Relaxed structures from a DFT study of S on N's site at the threading mixed (a+c) dislocation in GaN (P63mc)

They can include metastable forms and reference structures, such as a clean host or a free molecule. Learned potentials proposed many of the starting structures, and made any amorphous part.

The defect in the dipole's cell (Ga336N335S, charge -1), relaxed in r2SCAN:
672
Lattice="19.2073 -19.3712 2.4399 18.9034 19.3712 -3.2153 0 0 10.3674" pbc="T T T"
N 21.722 9.215 -1.762
N 16.981 11.993 -1.808
N 23.355 11.993 -1.774
N 20.195 11.982 -1.721
N 15.556 14.851 -1.665
N 18.792 14.764 -1.593
N 21.961 14.761 -1.601
Ga 28.045 7.446 -1.516
Ga 13.696 10.138 -1.506
Ga 15.305 7.285 -1.356
Ga 26.458 10.16 -1.369
N 20.661 17.54 -1.39
N 17.49 17.583 -1.383
Ga 26.618 4.715 -1.152
Ga 24.916 7.423 -1.207
Ga 16.909 10.117 -1.233
Ga 23.311 10.157 -1.167
Ga 24.954 12.914 -1.169
Ga 15.374 12.951 -1.223
Ga 18.552 7.349 -1.125
Ga 21.76 7.389 -1.082
Ga 20.129 10.131 -1.122
Ga 18.603 12.897 -1.071
Ga 21.797 12.906 -1.058
Ga 23.501 4.653 -0.959
Ga 20.327 4.615 -0.921
Ga 17.233 15.707 -0.924
Ga 20.407 15.676 -0.89
Ga 28.583 2.081 -0.844
Ga 22.275 1.872 -0.665
Ga 25.425 1.929 -0.746
Ga 19.113 18.458 -0.668
Ga 35.353 0.984 -0.604
Ga 32.199 1.238 -0.628
Ga 19.121 1.828 -0.641
N 32.571 4.784 -0.376
N 7.086 4.645 -0.267
Ga 12.845 0.541 -0.124
Ga 34.166 3.776 -0.113
N 10.36 4.578 -0.096
S 31.355 -4.274 0.041
Ga 29.115 -3.379 0.016
Ga 9.886 0.844 0.043
N 8.864 7.399 -0.049
Ga 3.584 0.924 0.076
Ga 6.743 0.916 0.057
N 10.529 10.212 0.129
N 29.556 4.803 0.249
N 12.125 7.318 0.247
Ga 16.773 -3.798 0.304
Ga 5.451 3.7 0.278
Ga 8.66 3.669 0.346
N 13.734 4.399 0.429
N 27.983 7.473 0.424
Ga 7.212 6.475 0.463
N 13.75 10.145 0.461
Ga 11.931 3.577 0.574
N 15.339 7.268 0.615
N 26.413 10.184 0.575
N 12.2 -4.774 0.726
Ga 31.189 4.077 0.707
Ga 10.43 6.418 0.659
N 24.892 7.422 0.738
N 16.936 10.115 0.733
N 15.424 12.966 0.739
Ga 15.392 -6.589 0.827
N 26.587 4.7 0.789
N 18.57 7.328 0.837
N 20.129 10.134 0.834
N 23.288 10.168 0.782
N 24.91 12.948 0.779
N 10.646 -7.44 0.885
Ga 31.281 -6.408 0.891
N 17.119 4.5 0.928
Ga 29.609 6.604 0.875
N 21.759 7.379 0.871
Ga 12.091 9.208 0.9
N 18.606 12.918 0.888
N 21.774 12.93 0.895
N 20.349 4.584 1.038
N 23.504 4.636 0.991
Ga 13.679 6.288 1.043
N 17.218 15.742 1.026
N 33.526 -1.636 1.081
N 28.625 2.024 1.106
Ga 28.024 9.272 1.059
Ga 13.743 12.028 1.127
N 20.378 15.712 1.062
N 7.561 -7.389 1.243
Ga 13.841 -4.06 1.184
N 25.441 1.911 1.208
Ga 15.297 9.157 1.227
Ga 12.277 -6.586 1.334
N 9.234 -4.668 1.275
N 32.23 1.342 1.312
N 15.992 1.644 1.344
N 19.143 1.784 1.317
N 22.296 1.844 1.29
Ga 26.504 6.537 1.301
Ga 24.887 9.249 1.344
N 19.079 18.501 1.286
N 30.274 -0.513 1.357
N 35.372 1.048 1.357
Ga 28.192 3.849 1.375
Ga 16.958 6.393 1.418
Ga 18.525 9.194 1.432
Ga 16.97 11.972 1.418
Ga 10.696 -9.243 1.498
N 6.181 -4.609 1.514
Ga 33.291 -3.481 1.517
N 27.255 -0.758 1.483
Ga 23.369 6.486 1.512
Ga 21.727 9.225 1.469
Ga 20.184 11.974 1.507
Ga 23.359 11.99 1.46
Ga 15.573 14.789 1.538
N 11.202 -1.986 1.567
N 21.034 -0.957 1.624
N 24.171 -0.905 1.563
Ga 15.578 3.519 1.577
Ga 25.118 3.756 1.649
Ga 20.191 6.45 1.552
Ga 18.768 14.749 1.627
Ga 21.943 14.747 1.629
N 8.069 -1.849 1.697
N 14.748 -1.364 1.697
N 17.873 -1.052 1.705
Ga 18.796 3.654 1.735
Ga 21.982 3.705 1.748
Ga 9.172 -6.506 1.786
N 29.042 -3.37 1.849
N 4.918 -1.829 1.785
Ga 35.178 -0.829 1.798
N 12.824 0.57 1.805
N 34.143 3.867 1.822
Ga 17.468 17.543 1.848
Ga 20.634 17.519 1.838
Ga 10.836 -3.824 1.855
N 22.943 -3.705 1.886
N 26.061 -3.659 1.859
Ga 32.091 -0.593 1.878
Ga 27.095 1.088 1.917
N 19.826 -3.747 1.991
N 3.608 0.947 2.031
N 6.766 0.943 2.011
N 9.899 0.885 1.994
Ga 20.777 0.916 2.048
Ga 23.932 0.964 1.993
Ga 30.334 1.45 1.972
N 23.077 -14.722 2.136
N 24.788 -6.465 2.126
Ga 7.782 -3.707 2.149
Ga 17.648 0.836 2.09
Ga 33.843 2.011 2.134
N 19.908 -14.718 2.204
N 23.26 -9.231 2.246
N 21.6 -6.491 2.161
N 16.746 -3.881 2.24
Ga 28.913 -1.568 2.208
Ga 14.645 0.581 2.245
N 5.475 3.723 2.236
N 21.63 -11.982 2.271
N 24.828 -11.968 2.255
N 20.085 -9.252 2.349
N 26.482 -9.198 2.309
N 28.041 -6.391 2.271
Ga 4.659 -3.689 2.281
Ga 22.665 -1.834 2.329
Ga 25.816 -1.774 2.267
N 8.689 3.702 2.308
N 16.784 -14.66 2.393
N 18.473 -11.972 2.434
N 18.459 -6.541 2.357
Ga 19.52 -1.881 2.412
Ga 12.873 -1.398 2.406
Ga 9.711 -1 2.395
N 7.232 6.49 2.423
Ga 16.372 -2.035 2.522
Ga 3.37 -0.919 2.519
Ga 6.536 -0.927 2.47
N 11.961 3.599 2.53
N 31.068 3.777 2.521
Ga 19.625 -18.445 2.556
N 16.933 -9.259 2.614
Ga 24.567 -4.584 2.598
Ga 27.766 -4.468 2.623
N 10.463 6.43 2.625
Ga 21.483 -15.68 2.74
Ga 21.437 -4.625 2.653
Ga 11.562 1.704 2.723
Ga 8.39 1.822 2.74
Ga 5.222 1.855 2.73
N 15.336 -11.937 2.753
Ga 23.22 -7.375 2.814
N 15.333 -6.561 2.765
Ga 18.36 -4.687 2.84
Ga 2.057 1.851 2.757
N 29.546 6.543 2.813
Ga 18.344 -15.672 2.852
Ga 20.063 -12.919 2.947
Ga 23.225 -12.904 2.858
Ga 21.691 -10.155 2.93
Ga 24.872 -10.12 2.903
Ga 20.074 -7.415 2.933
Ga 26.437 -7.315 2.862
N 31.407 -6.294 2.866
Ga 32.675 4.686 2.871
N 12.128 9.186 2.876
Ga 28.086 -10.1 3.044
N 13.786 -9.241 3.009
N 13.719 -3.776 3.001
Ga 7.103 4.619 2.954
N 13.739 6.289 3.022
N 27.975 9.243 2.999
Ga 18.547 -10.167 3.114
Ga 10.361 4.535 3.116
N 13.87 11.928 3.094
Ga 16.937 -12.891 3.182
N 12.206 -11.895 3.196
Ga 16.96 -7.444 3.227
Ga 29.714 -7.235 3.171
N 26.45 6.492 3.244
Ga 8.849 7.384 3.165
N 15.355 9.122 3.2
N 12.215 -6.527 3.274
Ga 15.306 -4.724 3.323
N 28.096 3.753 3.314
N 24.862 9.232 3.29
Ga 10.489 10.191 3.331
Ga 15.412 -10.147 3.446
N 10.64 -9.207 3.439
N 33.209 -3.532 3.449
N 16.994 6.363 3.384
N 18.551 9.182 3.393
N 21.727 9.212 3.421
N 17.019 11.968 3.383
N 23.362 11.991 3.409
N 15.534 3.518 3.522
Ga 29.7 4.745 3.498
N 20.187 6.424 3.508
N 23.339 6.454 3.462
Ga 12.081 7.293 3.455
N 20.211 11.975 3.463
N 15.759 14.803 3.476
Ga 13.832 -12.806 3.596
N 25.057 3.701 3.596
N 18.85 14.759 3.584
N 21.982 14.759 3.581
Ga 13.838 -7.449 3.669
N 9.112 -6.463 3.729
N 35.151 -0.801 3.748
N 18.762 3.619 3.694
N 21.937 3.662 3.702
Ga 13.763 4.416 3.662
Ga 28.045 7.447 3.668
Ga 13.733 10.089 3.691
N 10.739 -3.738 3.789
N 32.094 -0.586 3.814
Ga 15.316 7.264 3.831
Ga 26.459 10.16 3.815
N 20.672 17.542 3.794
N 17.51 17.577 3.808
Ga 12.267 -10.111 3.868
N 23.872 0.913 3.95
N 27.041 1.026 3.879
N 30.285 1.352 3.916
Ga 12.351 -4.729 3.973
N 17.601 0.791 4.039
N 20.726 0.866 4.002
Ga 26.618 4.717 4.033
Ga 24.918 7.423 3.977
Ga 16.925 10.102 3.953
Ga 23.314 10.156 4.017
Ga 15.415 12.938 3.958
Ga 24.957 12.915 4.015
Ga 10.713 -7.42 4.13
Ga 31.474 -4.307 4.058
N 7.717 -3.656 4.093
N 33.845 2.084 4.085
Ga 17.084 4.547 4.144
Ga 18.558 7.342 4.059
Ga 21.763 7.387 4.102
Ga 20.135 10.127 4.062
Ga 18.623 12.894 4.109
Ga 21.805 12.905 4.125
N 4.611 -3.647 4.23
N 25.762 -1.825 4.228
N 28.864 -1.62 4.156
N 14.607 0.55 4.178
Ga 23.501 4.654 4.227
N 22.612 -1.886 4.284
Ga 33.504 -1.706 4.301
N 12.819 -1.324 4.341
Ga 28.582 2.084 4.34
Ga 20.329 4.612 4.264
Ga 17.306 15.694 4.283
Ga 20.436 15.675 4.295
N 19.469 -1.937 4.367
N 6.481 -0.879 4.425
N 9.654 -0.947 4.354
Ga 25.423 1.936 4.442
N 19.647 -18.414 4.512
Ga 7.588 -7.389 4.485
Ga 9.265 -4.693 4.52
N 16.369 -2.116 4.472
N 3.325 -0.876 4.473
Ga 19.122 1.826 4.544
Ga 22.275 1.873 4.519
Ga 19.124 18.46 4.517
N 21.39 -4.669 4.604
N 24.552 -4.624 4.556
N 27.753 -4.541 4.601
Ga 30.301 -0.524 4.622
Ga 35.351 0.98 4.584
Ga 32.198 1.249 4.558
Ga 15.973 1.719 4.567
N 21.501 -15.657 4.694
Ga 27.267 -0.754 4.744
N 11.5 1.788 4.68
N 2.014 1.893 4.71
N 5.181 1.895 4.685
N 8.353 1.87 4.696
N 18.35 -15.636 4.801
N 23.233 -12.889 4.812
N 23.198 -7.393 4.768
N 26.441 -7.342 4.826
N 18.282 -4.746 4.783
Ga 6.176 -4.623 4.75
Ga 11.15 -2.073 4.802
Ga 24.166 -0.877 4.791
N 32.569 4.78 4.809
N 20.056 -12.901 4.896
N 21.675 -10.154 4.881
N 24.875 -10.121 4.861
N 20.027 -7.436 4.88
Ga 29.345 -3.452 4.884
Ga 8.039 -1.882 4.924
Ga 14.723 -1.282 4.936
Ga 17.859 -0.991 4.928
Ga 21.021 -0.92 4.853
N 7.084 4.64 4.916
N 28.108 -10.111 5.01
Ga 4.89 -1.85 5.013
N 16.909 -12.864 5.123
N 18.511 -10.166 5.059
N 29.753 -7.282 5.14
Ga 22.951 -3.673 5.119
Ga 26.117 -3.615 5.093
Ga 12.846 0.54 5.059
Ga 34.168 3.776 5.071
N 10.361 4.575 5.088
N 8.857 7.383 5.131
N 16.89 -7.476 5.169
Ga 19.826 -3.708 5.226
Ga 9.886 0.844 5.226
Ga 6.743 0.916 5.241
Ga 18.105 -17.498 5.268
Ga 24.785 -6.428 5.346
N 15.187 -4.817 5.259
Ga 3.583 0.924 5.259
N 10.505 10.166 5.302
Ga 19.957 -14.754 5.439
Ga 23.11 -14.748 5.365
N 15.356 -10.162 5.387
Ga 21.606 -6.463 5.391
N 29.555 4.794 5.437
N 12.124 7.312 5.43
N 13.766 -12.84 5.535
Ga 21.659 -11.99 5.504
Ga 24.838 -11.972 5.48
Ga 23.269 -9.215 5.475
Ga 26.47 -9.182 5.53
Ga 28.027 -6.351 5.474
Ga 16.774 -3.798 5.488
Ga 5.449 3.698 5.462
Ga 8.659 3.667 5.529
Ga 16.857 -14.711 5.633
Ga 20.113 -9.241 5.586
N 13.762 -7.483 5.608
Ga 18.484 -6.512 5.597
N 13.736 4.398 5.614
Ga 7.206 6.467 5.646
N 27.983 7.469 5.608
Ga 18.525 -11.99 5.673
N 13.733 10.163 5.664
N 12.205 -10.138 5.807
Ga 11.932 3.576 5.758
Ga 10.428 6.413 5.842
N 15.337 7.272 5.803
N 26.413 10.183 5.759
Ga 16.982 -9.27 5.856
N 12.202 -4.774 5.91
Ga 31.189 4.068 5.894
N 24.895 7.418 5.923
N 16.931 10.118 5.918
N 15.384 12.97 5.929
Ga 15.402 -11.975 5.995
Ga 15.393 -6.589 6.011
Ga 31.455 -6.524 6.001
N 32.002 -4.636 5.961
N 26.593 4.688 5.975
N 18.57 7.329 6.022
N 20.128 10.132 6.019
N 23.289 10.166 5.966
N 24.909 12.947 5.963
N 10.648 -7.439 6.069
N 17.12 4.502 6.113
Ga 29.608 6.597 6.059
N 21.762 7.376 6.056
Ga 12.083 9.2 6.084
N 18.599 12.914 6.069
N 21.772 12.929 6.079
N 33.557 -1.649 6.233
N 20.352 4.583 6.223
N 23.512 4.628 6.177
Ga 13.678 6.288 6.228
Ga 28.024 9.269 6.242
N 17.232 15.728 6.241
N 20.383 15.71 6.249
Ga 13.844 -9.273 6.253
N 28.639 1.997 6.294
Ga 13.684 12.071 6.338
Ga 12.274 -11.936 6.44
N 7.564 -7.389 6.427
Ga 13.842 -4.06 6.367
N 25.465 1.884 6.4
Ga 15.288 9.169 6.412
Ga 12.278 -6.586 6.518
N 9.237 -4.668 6.459
N 30.315 -0.568 6.55
N 35.376 1.041 6.541
N 32.235 1.318 6.5
N 15.993 1.645 6.528
N 19.146 1.784 6.502
N 22.305 1.84 6.475
Ga 26.505 6.529 6.485
Ga 24.887 9.246 6.528
N 19.084 18.503 6.47
Ga 33.478 -3.563 6.626
Ga 28.196 3.827 6.563
Ga 16.957 6.396 6.602
Ga 18.521 9.197 6.616
Ga 16.948 11.983 6.591
Ga 23.357 11.989 6.644
Ga 10.697 -9.243 6.682
N 6.189 -4.609 6.697
N 24.194 -0.915 6.746
N 27.32 -0.84 6.692
Ga 20.192 6.45 6.736
Ga 23.372 6.481 6.696
Ga 21.727 9.223 6.653
Ga 20.178 11.973 6.689
Ga 15.514 14.824 6.714
N 11.203 -1.986 6.751
N 21.044 -0.959 6.809
Ga 15.577 3.52 6.759
Ga 25.128 3.739 6.835
Ga 18.773 14.742 6.816
Ga 21.945 14.745 6.814
N 8.072 -1.848 6.881
N 14.751 -1.364 6.881
N 17.877 -1.052 6.889
Ga 18.797 3.654 6.919
Ga 21.986 3.702 6.932
Ga 9.174 -6.506 6.97
Ga 10.838 -3.823 7.038
N 29.389 -3.589 7.032
N 4.923 -1.829 6.968
Ga 35.185 -0.843 6.989
N 12.825 0.571 6.989
N 34.143 3.861 7.005
Ga 17.468 17.544 7.024
Ga 20.636 17.518 7.022
N 22.977 -3.706 7.073
N 26.155 -3.666 7.054
Ga 32.132 -0.629 7.07
Ga 27.127 1.04 7.104
N 18.063 -17.451 7.222
N 19.839 -3.747 7.175
N 3.611 0.948 7.214
N 6.768 0.944 7.195
N 9.9 0.885 7.177
Ga 20.782 0.915 7.233
Ga 23.941 0.956 7.178
Ga 30.344 1.412 7.159
N 23.075 -14.723 7.319
N 21.603 -6.49 7.343
N 24.792 -6.466 7.304
Ga 7.787 -3.707 7.332
Ga 17.65 0.836 7.273
Ga 33.845 2.004 7.318
N 19.907 -14.719 7.387
N 24.825 -11.971 7.438
N 23.259 -9.23 7.429
N 28.034 -6.43 7.44
N 16.752 -3.881 7.424
Ga 28.999 -1.691 7.352
Ga 14.646 0.581 7.429
N 5.475 3.723 7.419
N 21.628 -11.982 7.455
N 20.085 -9.25 7.533
N 26.475 -9.208 7.492
N 18.46 -6.54 7.54
Ga 4.67 -3.689 7.465
Ga 22.678 -1.835 7.514
Ga 25.832 -1.785 7.465
N 8.689 3.702 7.492
N 16.785 -14.66 7.577
N 18.473 -11.972 7.617
Ga 19.527 -1.881 7.596
Ga 12.875 -1.397 7.59
Ga 9.713 -1 7.579
N 7.229 6.487 7.607
Ga 19.624 -18.446 7.74
Ga 31.1 -4.447 7.697
Ga 16.375 -2.035 7.706
Ga 3.376 -0.917 7.704
Ga 6.539 -0.926 7.654
N 11.961 3.6 7.714
N 31.073 3.773 7.709
N 16.932 -9.259 7.798
Ga 21.454 -4.624 7.836
Ga 24.609 -4.586 7.775
Ga 27.831 -4.512 7.79
N 10.462 6.431 7.809
Ga 21.482 -15.681 7.924
N 15.335 -11.939 7.937
N 15.333 -6.561 7.949
N 31.284 -6.442 7.936
Ga 11.563 1.704 7.907
Ga 8.391 1.823 7.924
Ga 2.059 1.852 7.941
Ga 5.223 1.855 7.914
Ga 18.342 -15.674 8.036
Ga 23.222 -12.906 8.042
Ga 23.221 -7.372 7.997
Ga 26.422 -7.327 8.043
Ga 18.367 -4.686 8.023
N 29.546 6.542 7.996
Ga 20.062 -12.919 8.13
Ga 21.69 -10.154 8.114
Ga 24.866 -10.125 8.087
Ga 20.076 -7.413 8.117
Ga 7.102 4.617 8.139
Ga 32.676 4.685 8.055
N 12.115 9.191 8.058
Ga 28.068 -10.128 8.227
N 13.786 -9.242 8.193
N 13.721 -3.777 8.185
N 13.736 6.296 8.206
N 27.974 9.243 8.183
Ga 18.547 -10.167 8.298
Ga 29.641 -7.323 8.35
Ga 10.361 4.536 8.3
N 13.741 12.04 8.316
Ga 16.937 -12.891 8.366
N 12.205 -11.898 8.381
Ga 16.961 -7.444 8.41
N 26.449 6.49 8.428
Ga 8.845 7.379 8.351
N 15.328 9.159 8.381
N 12.215 -6.528 8.457
Ga 15.308 -4.724 8.506
N 33.342 -3.438 8.507
N 28.097 3.746 8.499
N 24.859 9.232 8.474
Ga 10.473 10.182 8.526
Ga 15.412 -10.148 8.63
N 10.64 -9.208 8.623
N 16.985 6.376 8.567
N 23.338 6.453 8.645
Ga 12.079 7.299 8.64
N 18.538 9.193 8.577
N 15.533 3.522 8.704
Ga 29.7 4.743 8.679
N 20.182 6.428 8.692
Ga 13.831 -12.809 8.779
N 25.058 3.695 8.779
Ga 13.763 4.421 8.845
Ga 13.838 -7.449 8.852
N 9.112 -6.463 8.913
N 35.157 -0.785 8.94
N 18.759 3.623 8.877
N 21.935 3.661 8.885
N 10.739 -3.738 8.973
N 32.105 -0.596 9.011
Ga 12.267 -10.113 9.052
N 23.873 0.907 9.132
N 27.049 1.006 9.056
N 30.276 1.329 9.094
Ga 12.352 -4.729 9.157
N 17.6 0.792 9.223
N 20.725 0.866 9.185
Ga 10.713 -7.421 9.314
N 7.717 -3.656 9.277
N 28.894 -1.704 9.307
N 33.843 2.086 9.268
Ga 17.079 4.554 9.325
N 4.613 -3.648 9.415
N 25.764 -1.838 9.416
N 14.607 0.551 9.362
N 19.468 -1.938 9.549
N 22.613 -1.889 9.466
Ga 33.513 -1.753 9.457
N 12.819 -1.324 9.524
N 9.654 -0.947 9.538
N 6.481 -0.878 9.609
N 19.651 -18.412 9.695
Ga 7.587 -7.39 9.668
Ga 9.265 -4.694 9.703
N 24.543 -4.635 9.727
N 27.753 -4.577 9.743
N 16.369 -2.116 9.655
N 3.327 -0.875 9.657
N 21.386 -4.671 9.784
Ga 30.301 -0.543 9.797
Ga 15.973 1.721 9.75
N 21.501 -15.657 9.877
Ga 6.177 -4.624 9.935
Ga 27.28 -0.767 9.914
N 11.5 1.789 9.864
N 2.015 1.894 9.895
N 5.182 1.896 9.869
N 8.353 1.871 9.88
N 18.35 -15.637 9.985
N 23.231 -12.891 9.996
N 24.87 -10.125 10.045
N 23.191 -7.396 9.952
N 26.422 -7.349 10.01
N 18.281 -4.747 9.966
Ga 11.15 -2.073 9.985
Ga 21.021 -0.921 10.037
Ga 24.167 -0.88 9.98
N 20.055 -12.902 10.079
N 21.672 -10.155 10.064
N 20.024 -7.437 10.063
Ga 8.039 -1.882 10.108
Ga 14.723 -1.282 10.119
Ga 17.858 -0.991 10.112
N 18.51 -10.167 10.242
N 28.096 -10.123 10.194
Ga 4.891 -1.851 10.198
N 16.909 -12.866 10.307
N 29.695 -7.318 10.337
Ga 22.946 -3.676 10.301
Ga 26.096 -3.633 10.28
N 16.889 -7.476 10.352
N 15.185 -4.817 10.442
Ga 19.824 -3.709 10.409
Ga 18.107 -17.5 10.452
Ga 23.11 -14.748 10.549
Ga 24.774 -6.432 10.535
Ga 19.957 -14.754 10.622
N 15.355 -10.163 10.57
Ga 21.602 -6.463 10.576
N 13.767 -12.841 10.718
Ga 21.658 -11.991 10.688
Ga 24.836 -11.975 10.665
Ga 23.265 -9.217 10.659
Ga 26.463 -9.188 10.715
Ga 28.002 -6.368 10.675
Ga 16.857 -14.714 10.817
Ga 20.111 -9.242 10.77
N 13.761 -7.484 10.792
Ga 18.482 -6.512 10.781
Ga 18.524 -11.991 10.857
N 12.204 -10.139 10.991
Ga 16.981 -9.27 11.04
Ga 15.402 -11.975 11.178
Ga 13.844 -9.274 11.437
Ga 12.274 -11.937 11.623
N 18.067 -17.446 12.406
